Relaxed structures: I41/amd Sn(110) on Pm-3m HfRu(111)

6 cells of Sn(110) on 4 of HfRu(111), with [1-10] along [1-21]; the film is strained by −4.5% and −4.7% in the plane and +4.5% along its normal. The learned potential PET-MAD placed the film on the substrate, for up to three pairs of terminations. DFT then relaxed up to 6 Å on each side of the interface, with the rest of the substrate held and the rest of the film rigid, and the same atoms of each slab alone.

The interface (Hf28Ru28Sn36), relaxed in r2SCAN+rVV10:
92
Lattice="0 7.886 0 -9.1059 0 0 0 0 38.4" pbc="T T F"
Hf -9.104 2.626 6.836
Hf -4.551 2.626 6.836
Hf -6.827 6.569 6.836
Hf -2.274 6.569 6.836
Ru -6.826 1.313 7.759
Ru -2.273 1.313 7.759
Ru -9.103 5.256 7.759
Ru -4.55 5.256 7.759
Hf -6.828 3.941 8.521
Hf -2.275 3.941 8.521
Hf -9.104 7.884 8.521
Hf -4.552 7.884 8.521
Ru -4.552 2.628 9.503
Ru 0.001 2.628 9.503
Ru -6.829 6.571 9.503
Ru -2.276 6.571 9.503
Hf -6.829 1.313 10.434
Hf -2.276 1.313 10.434
Hf -4.552 5.256 10.434
Hf 0.001 5.256 10.434
Ru -4.553 0 11.382
Ru 0 0 11.382
Ru -6.829 3.942 11.382
Ru -2.276 3.942 11.382
Hf -4.553 2.629 12.325
Hf 0 2.629 12.325
Hf -6.829 6.572 12.325
Hf -2.276 6.572 12.325
Ru -6.829 1.314 13.255
Ru -2.276 1.314 13.255
Ru -4.553 5.257 13.255
Ru 0 5.257 13.255
Hf -4.552 0.001 14.176
Hf 0 -0.001 14.18
Hf -6.83 3.942 14.178
Hf -2.275 3.943 14.178
Ru -4.552 2.623 15.121
Ru 0 2.624 15.123
Ru -6.83 6.568 15.122
Ru -2.275 6.566 15.122
Hf -6.829 1.312 16.043
Hf -2.275 1.314 16.045
Hf -9.103 5.256 16.048
Hf -4.554 5.256 16.039
Ru 0 0 16.916
Ru -6.827 3.941 16.91
Ru -2.276 3.942 16.909
Ru -4.549 7.884 16.903
Hf -9.101 2.631 17.997
Hf -4.555 2.63 17.994
Hf -6.832 6.57 17.996
Hf -2.269 6.576 17.995
Ru -6.823 1.32 18.748
Ru -4.548 5.263 18.733
Ru -2.269 1.315 18.755
Ru -9.103 5.259 18.761
Sn -4.545 0.001 19.645
Sn -9.091 0.001 19.684
Sn -6.842 3.942 19.68
Sn -2.271 3.953 19.657
Sn -6.741 1.232 21.549
Sn -2.307 1.352 21.537
Sn -4.558 5.229 21.486
Sn -0.103 5.215 21.599
Sn -9.028 2.469 22.966
Sn -4.569 2.652 23.02
Sn -6.845 6.417 22.951
Sn -2.421 6.638 23.036
Sn -4.098 0.519 25.05
Sn -5.745 4.478 25.074
Sn -2.64 4.49 25.118
Sn -7.135 0.421 25.181
Sn -1.023 0.478 25.175
Sn -8.751 4.345 25.216
Sn -6.577 2.47 27.281
Sn -3.542 2.47 27.281
Sn -0.507 2.47 27.281
Sn -8.095 6.413 27.281
Sn -5.06 6.413 27.281
Sn -2.025 6.413 27.281
Sn -8.858 0.498 29.483
Sn -5.823 0.498 29.483
Sn -2.788 0.498 29.483
Sn -7.341 4.441 29.483
Sn -4.305 4.441 29.483
Sn -1.27 4.441 29.483
Sn -8.09 2.467 31.586
Sn -5.055 2.467 31.586
Sn -2.019 2.467 31.586
Sn -6.572 6.41 31.586
Sn -3.537 6.41 31.586
Sn -0.502 6.41 31.586

The strained slab of I41/amd Sn(110) alone (Sn36), relaxed in r2SCAN+rVV10:
36
Lattice="0 7.886 0 -9.1059 0 0 0 0 24" pbc="T T F"
Sn -8.223 0.263 6.707
Sn -5.188 0.262 6.707
Sn -2.152 0.263 6.707
Sn -6.705 4.205 6.707
Sn -3.67 4.207 6.707
Sn -0.635 4.205 6.706
Sn -8.188 2.367 8.758
Sn -5.152 2.367 8.758
Sn -2.118 2.367 8.758
Sn -6.67 6.31 8.758
Sn -3.634 6.311 8.758
Sn -0.599 6.31 8.757
Sn -6.776 0.5 10.973
Sn -3.741 0.5 10.973
Sn -0.705 0.5 10.973
Sn -8.293 4.443 10.973
Sn -5.258 4.443 10.973
Sn -2.223 4.443 10.973
Sn -6.564 2.568 13.05
Sn -3.529 2.568 13.05
Sn -0.494 2.568 13.05
Sn -8.082 6.511 13.05
Sn -5.047 6.511 13.05
Sn -2.011 6.511 13.05
Sn -8.845 0.596 15.251
Sn -5.81 0.596 15.251
Sn -2.775 0.596 15.251
Sn -7.327 4.539 15.251
Sn -4.292 4.539 15.251
Sn -1.257 4.539 15.251
Sn -8.077 2.565 17.355
Sn -5.042 2.565 17.355
Sn -2.006 2.565 17.355
Sn -6.559 6.508 17.355
Sn -3.524 6.508 17.355
Sn -0.488 6.508 17.355
